Relaxed structures from a DFT study of O3 adsorbed on hydroxylated wurtzite ZnO(10-10), with 3.0 terminal OH, 3.0 bridging OH and 3.0 H2O per nm²

They can include metastable forms and reference structures, such as a clean host or a free molecule. Learned potentials proposed many of the starting structures, and made any amorphous part.

A slab (H32O83Zn64), relaxed in r2SCAN+rVV10 with the first 88 atoms held:
179
Lattice="12.9027 0 0 0 10.3924 0 0 0 31" pbc="T T F"
H 1.854 4.167 5.003
H 8.318 4.17 5.008
H 1.847 9.373 5
H 8.319 9.37 5.009
H 6.069 4.037 5.57
H 12.515 4.037 5.569
H 6.075 9.238 5.571
H 12.517 9.236 5.568
O 1.286 4.003 5.761
O 5.088 4.026 5.765
O 7.744 4.007 5.762
O 11.533 4.026 5.764
O 1.282 9.206 5.76
O 5.092 9.226 5.764
O 7.747 9.205 5.763
O 11.533 9.224 5.76
H 4.942 3.122 6.176
H 11.389 3.121 6.174
H 4.946 8.321 6.171
H 11.388 8.32 6.169
H 1.544 2.453 6.562
H 7.999 2.456 6.565
H 1.546 7.647 6.561
H 8.002 7.651 6.565
O 4.84 1.925 7.349
O 11.291 1.925 7.347
Zn 1.596 5.087 7.326
Zn 8.048 5.091 7.327
O 4.841 7.121 7.347
O 11.292 7.121 7.347
Zn 1.595 10.286 7.326
Zn 8.048 10.287 7.33
Zn 4.858 0.016 7.388
Zn 11.307 0.016 7.384
O 1.598 1.899 7.387
O 8.049 1.902 7.389
Zn 4.857 5.213 7.388
Zn 11.308 5.212 7.388
O 1.599 7.095 7.386
O 8.051 7.097 7.39
Zn 3.285 2.573 8.286
Zn 6.37 2.577 8.334
Zn 9.738 2.574 8.288
Zn 12.822 2.575 8.333
O 3.223 4.545 8.29
O 9.675 4.546 8.292
Zn 3.287 7.769 8.285
Zn 6.372 7.772 8.333
Zn 9.739 7.77 8.288
Zn 12.823 7.772 8.332
O 3.223 9.742 8.289
O 9.676 9.742 8.292
O 0.008 4.541 8.365
O 6.46 4.542 8.366
O 0.007 9.737 8.365
O 6.46 9.737 8.367
O 3.217 1.942 10.145
O 9.669 1.943 10.146
O 3.217 7.139 10.144
O 9.669 7.139 10.147
O 0 1.941 10.18
O 6.451 1.942 10.181
Zn 0.002 5.164 10.217
Zn 3.221 5.161 10.169
Zn 6.453 5.164 10.218
Zn 9.673 5.161 10.171
O 0 7.138 10.18
O 6.451 7.138 10.181
Zn 0.001 10.359 10.217
Zn 3.221 10.357 10.169
Zn 6.452 10.36 10.218
Zn 9.673 10.357 10.171
Zn 1.617 2.58 11.08
Zn 4.825 2.575 11.082
Zn 8.068 2.58 11.08
Zn 11.278 2.576 11.082
O 1.624 4.546 11.136
O 4.824 4.545 11.131
O 8.075 4.546 11.136
O 11.277 4.545 11.132
Zn 1.617 7.777 11.079
Zn 4.826 7.771 11.081
Zn 8.068 7.777 11.08
Zn 11.279 7.772 11.082
O 1.623 9.742 11.136
O 4.824 9.74 11.131
O 8.075 9.743 11.136
O 11.276 9.74 11.132
O 1.601 1.962 12.95
O 4.842 1.959 12.956
O 8.046 1.962 12.951
O 11.294 1.96 12.956
Zn 1.612 5.195 12.986
Zn 4.84 5.185 12.983
Zn 8.055 5.195 12.986
Zn 11.294 5.187 12.982
O 1.594 7.163 12.955
O 4.843 7.157 12.957
O 8.055 7.163 12.956
O 11.294 7.157 12.959
Zn 1.613 10.386 12.986
Zn 4.841 10.379 12.984
Zn 8.054 10.387 12.986
Zn 11.293 10.379 12.983
Zn 0.001 2.585 13.908
Zn 3.218 2.585 13.876
Zn 6.448 2.581 13.916
Zn 9.666 2.589 13.867
O 0.005 4.561 13.922
O 3.221 4.557 13.903
O 6.452 4.558 13.925
O 9.671 4.56 13.894
Zn 3.216 7.78 13.877
Zn 6.451 7.777 13.917
Zn 9.675 7.775 13.893
Zn 12.896 7.773 13.93
O 9.669 9.749 13.891
O 0.005 9.751 13.917
O 3.223 9.753 13.904
O 6.453 9.755 13.93
O 3.211 1.96 15.723
O 9.653 1.953 15.71
Zn 9.743 5.207 15.734
O 3.211 7.156 15.724
O 9.678 7.17 15.748
Zn 9.724 10.382 15.73
O 0.004 1.959 15.78
O 6.446 1.963 15.793
Zn 3.3 5.192 15.75
Zn 6.383 5.19 15.784
Zn 12.843 5.202 15.778
O 6.452 7.162 15.793
O 12.89 7.17 15.812
Zn 3.302 10.388 15.751
Zn 6.381 10.383 15.79
Zn 12.856 10.379 15.771
Zn 4.815 2.632 16.7
Zn 11.266 2.62 16.663
O 1.617 4.517 16.692
O 4.834 4.541 16.73
O 8.073 4.514 16.682
O 11.283 4.52 16.686
Zn 4.817 7.827 16.7
O 1.622 9.709 16.689
O 4.832 9.736 16.735
O 8.067 9.708 16.699
O 11.279 9.753 16.679
Zn 1.621 2.512 16.759
Zn 8.072 2.513 16.755
Zn 1.622 7.702 16.77
Zn 8.076 7.701 16.773
Zn 11.276 7.824 16.794
H 1.669 5.072 17.517
H 8.113 5.073 17.507
H 1.665 10.26 17.516
H 8.128 10.266 17.52
H 11.173 0.563 17.848
H 4.73 0.543 17.915
H 11.162 5.605 17.851
H 4.738 5.739 17.913
O 1.926 1.424 18.319
O 4.581 1.447 18.322
O 8.399 1.43 18.316
O 11.043 1.45 18.295
O 11.015 6.496 18.308
O 1.943 6.611 18.325
O 4.591 6.643 18.322
O 8.348 6.584 18.32
H 3.599 1.458 18.514
H 10.06 1.462 18.496
H 10.038 6.528 18.503
H 3.607 6.652 18.513
O 12.595 8.755 18.941
H 1.354 1.577 19.075
H 7.839 1.586 19.081
H 1.381 6.802 19.081
H 7.784 6.751 19.079
O 10.459 8.957 19.231
O 11.627 9.148 19.676

A slab (H32O83Zn64), relaxed in r2SCAN+rVV10 with the first 88 atoms held:
179
Lattice="12.9027 0 0 0 10.3924 0 0 0 31" pbc="T T F"
H 1.854 4.167 5.003
H 8.318 4.17 5.008
H 1.847 9.373 5
H 8.319 9.37 5.009
H 6.069 4.037 5.57
H 12.515 4.037 5.569
H 6.075 9.238 5.571
H 12.517 9.236 5.568
O 1.286 4.003 5.761
O 5.088 4.026 5.765
O 7.744 4.007 5.762
O 11.533 4.026 5.764
O 1.282 9.206 5.76
O 5.092 9.226 5.764
O 7.747 9.205 5.763
O 11.533 9.224 5.76
H 4.942 3.122 6.176
H 11.389 3.121 6.174
H 4.946 8.321 6.171
H 11.388 8.32 6.169
H 1.544 2.453 6.562
H 7.999 2.456 6.565
H 1.546 7.647 6.561
H 8.002 7.651 6.565
O 4.84 1.925 7.349
O 11.291 1.925 7.347
Zn 1.596 5.087 7.326
Zn 8.048 5.091 7.327
O 4.841 7.121 7.347
O 11.292 7.121 7.347
Zn 1.595 10.286 7.326
Zn 8.048 10.287 7.33
Zn 4.858 0.016 7.388
Zn 11.307 0.016 7.384
O 1.598 1.899 7.387
O 8.049 1.902 7.389
Zn 4.857 5.213 7.388
Zn 11.308 5.212 7.388
O 1.599 7.095 7.386
O 8.051 7.097 7.39
Zn 3.285 2.573 8.286
Zn 6.37 2.577 8.334
Zn 9.738 2.574 8.288
Zn 12.822 2.575 8.333
O 3.223 4.545 8.29
O 9.675 4.546 8.292
Zn 3.287 7.769 8.285
Zn 6.372 7.772 8.333
Zn 9.739 7.77 8.288
Zn 12.823 7.772 8.332
O 3.223 9.742 8.289
O 9.676 9.742 8.292
O 0.008 4.541 8.365
O 6.46 4.542 8.366
O 0.007 9.737 8.365
O 6.46 9.737 8.367
O 3.217 1.942 10.145
O 9.669 1.943 10.146
O 3.217 7.139 10.144
O 9.669 7.139 10.147
O 0 1.941 10.18
O 6.451 1.942 10.181
Zn 0.002 5.164 10.217
Zn 3.221 5.161 10.169
Zn 6.453 5.164 10.218
Zn 9.673 5.161 10.171
O 0 7.138 10.18
O 6.451 7.138 10.181
Zn 0.001 10.359 10.217
Zn 3.221 10.357 10.169
Zn 6.452 10.36 10.218
Zn 9.673 10.357 10.171
Zn 1.617 2.58 11.08
Zn 4.825 2.575 11.082
Zn 8.068 2.58 11.08
Zn 11.278 2.576 11.082
O 1.624 4.546 11.136
O 4.824 4.545 11.131
O 8.075 4.546 11.136
O 11.277 4.545 11.132
Zn 1.617 7.777 11.079
Zn 4.826 7.771 11.081
Zn 8.068 7.777 11.08
Zn 11.279 7.772 11.082
O 1.623 9.742 11.136
O 4.824 9.74 11.131
O 8.075 9.743 11.136
O 11.276 9.74 11.132
O 1.597 1.964 12.952
O 4.842 1.96 12.957
O 8.047 1.962 12.951
O 11.292 1.959 12.955
Zn 1.607 5.191 12.988
Zn 4.842 5.182 12.984
Zn 8.059 5.19 12.989
Zn 11.293 5.185 12.983
O 1.598 7.159 12.952
O 4.842 7.155 12.956
O 8.048 7.159 12.953
O 11.294 7.156 12.956
Zn 1.607 10.387 12.989
Zn 4.842 10.38 12.984
Zn 8.057 10.385 12.991
Zn 11.29 10.38 12.985
Zn 3.216 2.582 13.876
Zn 6.45 2.578 13.92
Zn 9.666 2.582 13.878
Zn 12.896 2.58 13.914
O 0.004 4.558 13.926
O 3.221 4.556 13.904
O 6.452 4.556 13.927
O 9.675 4.555 13.896
Zn 3.218 7.781 13.874
Zn 6.449 7.775 13.919
Zn 9.667 7.781 13.876
Zn 12.899 7.777 13.916
O 0.002 9.754 13.925
O 3.221 9.752 13.902
O 6.451 9.753 13.931
O 9.671 9.752 13.903
O 3.203 1.957 15.722
O 9.656 1.959 15.722
Zn 3.29 5.197 15.746
Zn 9.756 5.19 15.742
O 3.208 7.158 15.724
O 9.662 7.154 15.722
Zn 3.299 10.385 15.748
O 6.446 1.961 15.795
O 12.891 1.964 15.79
Zn 6.388 5.183 15.789
Zn 12.831 5.187 15.785
O 6.444 7.156 15.796
O 12.897 7.159 15.792
Zn 6.386 10.38 15.794
Zn 9.745 10.388 15.752
Zn 12.829 10.384 15.784
Zn 4.816 2.622 16.694
Zn 11.257 2.629 16.702
O 1.617 4.515 16.692
O 4.823 4.532 16.71
O 8.081 4.512 16.67
O 11.284 4.539 16.732
Zn 4.816 7.829 16.7
Zn 11.262 7.828 16.7
O 1.615 9.71 16.689
O 4.829 9.738 16.737
O 8.069 9.703 16.692
O 11.282 9.735 16.73
Zn 1.613 2.508 16.752
Zn 8.068 2.507 16.782
Zn 1.616 7.706 16.759
Zn 8.073 7.702 16.763
H 1.665 5.069 17.516
H 8.127 5.06 17.499
H 1.661 10.264 17.513
H 8.129 10.273 17.511
H 4.712 0.546 17.931
H 11.186 0.544 17.917
H 11.181 5.735 17.908
H 4.745 5.756 17.961
O 1.908 1.427 18.322
O 8.393 1.385 18.309
O 11.032 1.446 18.324
O 4.539 1.452 18.322
O 1.929 6.622 18.323
O 8.378 6.603 18.317
O 11.034 6.638 18.32
O 4.573 6.662 18.337
H 10.045 1.446 18.512
H 3.55 1.453 18.5
H 10.053 6.647 18.517
H 3.585 6.662 18.512
O 6.335 3.923 18.945
H 7.789 1.556 19.041
H 1.335 1.59 19.076
H 7.789 6.744 19.064
H 1.362 6.786 19.081
O 6.056 3.483 20.106
O 6.406 2.302 20.388

A slab (H32O83Zn64), relaxed in r2SCAN+rVV10 with the first 88 atoms held:
179
Lattice="12.9027 0 0 0 10.3924 0 0 0 31" pbc="T T F"
H 1.854 4.167 5.003
H 8.318 4.17 5.008
H 1.847 9.373 5
H 8.319 9.37 5.009
H 6.069 4.037 5.57
H 12.515 4.037 5.569
H 6.075 9.238 5.571
H 12.517 9.236 5.568
O 1.286 4.003 5.761
O 5.088 4.026 5.765
O 7.744 4.007 5.762
O 11.533 4.026 5.764
O 1.282 9.206 5.76
O 5.092 9.226 5.764
O 7.747 9.205 5.763
O 11.533 9.224 5.76
H 4.942 3.122 6.176
H 11.389 3.121 6.174
H 4.946 8.321 6.171
H 11.388 8.32 6.169
H 1.544 2.453 6.562
H 7.999 2.456 6.565
H 1.546 7.647 6.561
H 8.002 7.651 6.565
O 4.84 1.925 7.349
O 11.291 1.925 7.347
Zn 1.596 5.087 7.326
Zn 8.048 5.091 7.327
O 4.841 7.121 7.347
O 11.292 7.121 7.347
Zn 1.595 10.286 7.326
Zn 8.048 10.287 7.33
Zn 4.858 0.016 7.388
Zn 11.307 0.016 7.384
O 1.598 1.899 7.387
O 8.049 1.902 7.389
Zn 4.857 5.213 7.388
Zn 11.308 5.212 7.388
O 1.599 7.095 7.386
O 8.051 7.097 7.39
Zn 3.285 2.573 8.286
Zn 6.37 2.577 8.334
Zn 9.738 2.574 8.288
Zn 12.822 2.575 8.333
O 3.223 4.545 8.29
O 9.675 4.546 8.292
Zn 3.287 7.769 8.285
Zn 6.372 7.772 8.333
Zn 9.739 7.77 8.288
Zn 12.823 7.772 8.332
O 3.223 9.742 8.289
O 9.676 9.742 8.292
O 0.008 4.541 8.365
O 6.46 4.542 8.366
O 0.007 9.737 8.365
O 6.46 9.737 8.367
O 3.217 1.942 10.145
O 9.669 1.943 10.146
O 3.217 7.139 10.144
O 9.669 7.139 10.147
O 0 1.941 10.18
O 6.451 1.942 10.181
Zn 0.002 5.164 10.217
Zn 3.221 5.161 10.169
Zn 6.453 5.164 10.218
Zn 9.673 5.161 10.171
O 0 7.138 10.18
O 6.451 7.138 10.181
Zn 0.001 10.359 10.217
Zn 3.221 10.357 10.169
Zn 6.452 10.36 10.218
Zn 9.673 10.357 10.171
Zn 1.617 2.58 11.08
Zn 4.825 2.575 11.082
Zn 8.068 2.58 11.08
Zn 11.278 2.576 11.082
O 1.624 4.546 11.136
O 4.824 4.545 11.131
O 8.075 4.546 11.136
O 11.277 4.545 11.132
Zn 1.617 7.777 11.079
Zn 4.826 7.771 11.081
Zn 8.068 7.777 11.08
Zn 11.279 7.772 11.082
O 1.623 9.742 11.136
O 4.824 9.74 11.131
O 8.075 9.743 11.136
O 11.276 9.74 11.132
O 1.6 1.964 12.954
O 4.841 1.961 12.959
O 8.048 1.964 12.954
O 11.293 1.96 12.956
Zn 1.609 5.188 12.989
Zn 4.842 5.183 12.983
Zn 8.059 5.191 12.988
Zn 11.288 5.185 12.982
O 1.599 7.158 12.952
O 4.843 7.156 12.956
O 8.049 7.16 12.952
O 11.293 7.157 12.957
Zn 1.608 10.388 12.988
Zn 4.84 10.381 12.983
Zn 8.059 10.388 12.989
Zn 11.292 10.38 12.984
Zn 3.217 2.582 13.885
Zn 6.447 2.58 13.92
Zn 9.669 2.584 13.877
Zn 12.901 2.579 13.918
O 3.225 4.555 13.9
O 6.455 4.558 13.926
O 9.671 4.557 13.903
O 12.901 4.556 13.916
Zn 3.217 7.779 13.875
Zn 6.449 7.779 13.914
Zn 9.668 7.781 13.876
Zn 12.901 7.778 13.912
O 0.002 9.754 13.926
O 3.221 9.751 13.902
O 6.453 9.756 13.927
O 9.672 9.753 13.903
O 3.21 1.958 15.736
O 9.662 1.961 15.725
Zn 3.308 5.189 15.747
Zn 9.749 5.192 15.75
O 3.214 7.154 15.724
O 9.662 7.157 15.724
Zn 3.295 10.387 15.747
Zn 9.752 10.389 15.749
O 6.443 1.968 15.799
O 12.899 1.96 15.793
Zn 6.392 5.191 15.784
Zn 12.819 5.19 15.77
O 6.45 7.163 15.792
O 12.896 7.162 15.789
Zn 6.385 10.388 15.786
Zn 12.837 10.382 15.786
O 1.61 4.51 16.63
Zn 4.812 2.636 16.715
Zn 11.27 2.633 16.701
O 4.843 4.544 16.727
O 8.072 4.515 16.695
O 11.281 4.542 16.731
Zn 4.817 7.827 16.695
Zn 11.266 7.83 16.699
O 1.619 9.698 16.689
O 4.831 9.736 16.729
O 8.07 9.714 16.693
O 11.284 9.738 16.732
Zn 1.62 2.511 16.774
Zn 8.073 2.508 16.763
Zn 1.621 7.686 16.758
Zn 8.075 7.708 16.762
H 1.647 4.984 17.492
H 8.123 5.071 17.518
H 1.666 10.251 17.514
H 8.123 10.271 17.516
H 4.726 0.509 17.881
H 11.186 0.539 17.905
H 4.733 5.748 17.931
H 11.191 5.74 17.916
O 1.88 1.407 18.337
O 4.598 1.411 18.314
O 8.386 1.424 18.325
O 11.046 1.442 18.32
O 8.385 6.622 18.324
O 11.043 6.645 18.322
O 4.589 6.655 18.327
O 1.935 6.648 18.351
H 3.635 1.433 18.548
H 10.066 1.457 18.52
H 3.61 6.673 18.529
H 10.061 6.654 18.518
H 1.216 1.525 19.023
H 7.813 1.583 19.08
O 3.309 3.892 19.124
H 1.329 6.813 19.078
H 7.814 6.783 19.08
O 1.216 4.094 19.616
O 2.422 4.072 20.008

A slab (H32O83Zn64), relaxed in r2SCAN+rVV10 with the first 88 atoms held:
179
Lattice="12.9027 0 0 0 10.3924 0 0 0 31" pbc="T T F"
H 1.854 4.167 5.003
H 8.318 4.17 5.008
H 1.847 9.373 5
H 8.319 9.37 5.009
H 6.069 4.037 5.57
H 12.515 4.037 5.569
H 6.075 9.238 5.571
H 12.517 9.236 5.568
O 1.286 4.003 5.761
O 5.088 4.026 5.765
O 7.744 4.007 5.762
O 11.533 4.026 5.764
O 1.282 9.206 5.76
O 5.092 9.226 5.764
O 7.747 9.205 5.763
O 11.533 9.224 5.76
H 4.942 3.122 6.176
H 11.389 3.121 6.174
H 4.946 8.321 6.171
H 11.388 8.32 6.169
H 1.544 2.453 6.562
H 7.999 2.456 6.565
H 1.546 7.647 6.561
H 8.002 7.651 6.565
O 4.84 1.925 7.349
O 11.291 1.925 7.347
Zn 1.596 5.087 7.326
Zn 8.048 5.091 7.327
O 4.841 7.121 7.347
O 11.292 7.121 7.347
Zn 1.595 10.286 7.326
Zn 8.048 10.287 7.33
Zn 4.858 0.016 7.388
Zn 11.307 0.016 7.384
O 1.598 1.899 7.387
O 8.049 1.902 7.389
Zn 4.857 5.213 7.388
Zn 11.308 5.212 7.388
O 1.599 7.095 7.386
O 8.051 7.097 7.39
Zn 3.285 2.573 8.286
Zn 6.37 2.577 8.334
Zn 9.738 2.574 8.288
Zn 12.822 2.575 8.333
O 3.223 4.545 8.29
O 9.675 4.546 8.292
Zn 3.287 7.769 8.285
Zn 6.372 7.772 8.333
Zn 9.739 7.77 8.288
Zn 12.823 7.772 8.332
O 3.223 9.742 8.289
O 9.676 9.742 8.292
O 0.008 4.541 8.365
O 6.46 4.542 8.366
O 0.007 9.737 8.365
O 6.46 9.737 8.367
O 3.217 1.942 10.145
O 9.669 1.943 10.146
O 3.217 7.139 10.144
O 9.669 7.139 10.147
O 0 1.941 10.18
O 6.451 1.942 10.181
Zn 0.002 5.164 10.217
Zn 3.221 5.161 10.169
Zn 6.453 5.164 10.218
Zn 9.673 5.161 10.171
O 0 7.138 10.18
O 6.451 7.138 10.181
Zn 0.001 10.359 10.217
Zn 3.221 10.357 10.169
Zn 6.452 10.36 10.218
Zn 9.673 10.357 10.171
Zn 1.617 2.58 11.08
Zn 4.825 2.575 11.082
Zn 8.068 2.58 11.08
Zn 11.278 2.576 11.082
O 1.624 4.546 11.136
O 4.824 4.545 11.131
O 8.075 4.546 11.136
O 11.277 4.545 11.132
Zn 1.617 7.777 11.079
Zn 4.826 7.771 11.081
Zn 8.068 7.777 11.08
Zn 11.279 7.772 11.082
O 1.623 9.742 11.136
O 4.824 9.74 11.131
O 8.075 9.743 11.136
O 11.276 9.74 11.132
O 8.056 1.96 12.948
O 1.602 1.962 12.96
O 4.838 1.962 12.963
O 11.295 1.957 12.957
Zn 1.607 5.188 12.989
Zn 4.841 5.182 12.982
Zn 8.065 5.197 12.983
Zn 11.29 5.186 12.981
O 1.594 7.159 12.951
O 4.848 7.155 12.951
O 8.049 7.163 12.952
O 11.289 7.157 12.953
Zn 1.597 10.385 12.99
Zn 4.849 10.382 12.984
Zn 8.057 10.382 12.994
Zn 11.293 10.377 12.989
Zn 3.215 2.564 13.897
Zn 6.458 2.578 13.903
Zn 9.671 2.585 13.875
Zn 12.898 2.569 13.919
O 3.222 4.534 13.885
O 12.9 4.545 13.912
O 6.46 4.555 13.913
O 9.673 4.558 13.903
Zn 3.221 7.798 13.852
Zn 6.449 7.791 13.912
Zn 9.667 7.78 13.88
Zn 12.894 7.79 13.905
O -0.001 9.766 13.948
O 3.221 9.769 13.894
O 6.452 9.766 13.942
O 9.672 9.752 13.905
O 9.663 1.959 15.72
Zn 3.306 5.198 15.717
Zn 9.751 5.193 15.75
O 3.232 7.15 15.684
O 9.656 7.156 15.726
O 0.008 1.96 15.808
O 3.21 1.956 15.787
O 6.449 1.961 15.778
Zn 6.419 5.212 15.759
Zn 12.806 5.185 15.762
O 6.457 7.175 15.786
O 12.863 7.151 15.768
Zn 3.297 10.371 15.754
Zn 6.358 10.378 15.824
Zn 9.746 10.386 15.751
Zn 12.842 10.376 15.832
Zn 4.83 2.657 16.64
O 1.613 4.569 16.629
O 1.617 9.646 16.642
Zn 11.261 2.625 16.705
O 8.073 4.513 16.69
O 11.278 4.532 16.734
O 4.855 4.573 16.674
Zn 1.617 7.642 16.69
Zn 4.816 7.831 16.687
Zn 11.258 7.833 16.706
O 4.809 9.734 16.747
O 8.067 9.717 16.698
O 11.272 9.741 16.747
Zn 8.071 2.507 16.758
Zn 1.605 2.563 16.75
Zn 8.074 7.716 16.769
H 1.664 5.106 17.469
H 8.119 5.071 17.513
H 8.122 10.278 17.519
H 1.892 9.847 17.584
H 11.171 0.551 17.94
H 11.18 5.738 17.914
H 4.728 5.754 17.889
O 8.374 1.427 18.321
O 11.021 1.459 18.335
O 1.936 6.599 18.281
O 4.578 6.649 18.307
O 8.372 6.614 18.322
O 11.029 6.641 18.321
H 3.775 10.052 18.404
H 10.038 1.47 18.528
H 10.047 6.649 18.516
H 3.59 6.66 18.486
O 1.801 2.073 18.599
O 5.156 2.079 18.576
O 3.483 3.456 18.896
O 2.921 10.024 18.878
H 2.651 0.564 19.006
H 7.758 1.573 19.044
H 1.418 6.835 19.055
H 7.801 6.778 19.077
H 1.21 2.516 19.217
O 4.436 2.84 19.422
